Relaxed structures from a DFT study of the gas-phase insertion RuCl2(CO)3 + SiH2 → Ru(SiH2Cl)Cl(CO)3

They can include metastable forms and fragments. Learned potentials proposed many of the starting structures.

A free molecule (3 C, 2 Cl, 2 H, 3 O, 1 Ru and 1 Si atoms, singlet), relaxed in ωB97X-D3(BJ):
12
pbc="F F F"
Ru -0.047 0.262 0.919
C 0.517 -1.525 1.5
O 0.877 -2.553 1.803
C -0.386 2.093 0.262
O -0.538 3.144 -0.122
C -1.774 -0.332 0.465
O -2.826 -0.693 0.208
Cl 1.936 1.076 1.819
Si 0.549 -0.333 -1.225
H 1.898 0.191 -1.535
H 0.519 -1.8 -1.448
Cl -0.724 0.472 -2.645

The reactants' complex (3 C, 2 Cl, 2 H, 3 O, 1 Ru and 1 Si atoms, singlet), relaxed in ωB97X-D3(BJ):
12
pbc="F F F"
Ru 0.197 -0.234 0.102
C 2.146 -0.195 0.256
O 3.27 -0.203 0.374
C 0.045 1.328 -1.002
O -0.04 2.248 -1.662
C 0.191 -1.442 -1.352
O 0.168 -2.192 -2.202
Cl -0.203 1.103 2.087
Cl 0.247 -2.138 1.506
Si -2.224 0.496 1.36
H -2.294 1.702 0.429
H -1.503 -0.473 0.105
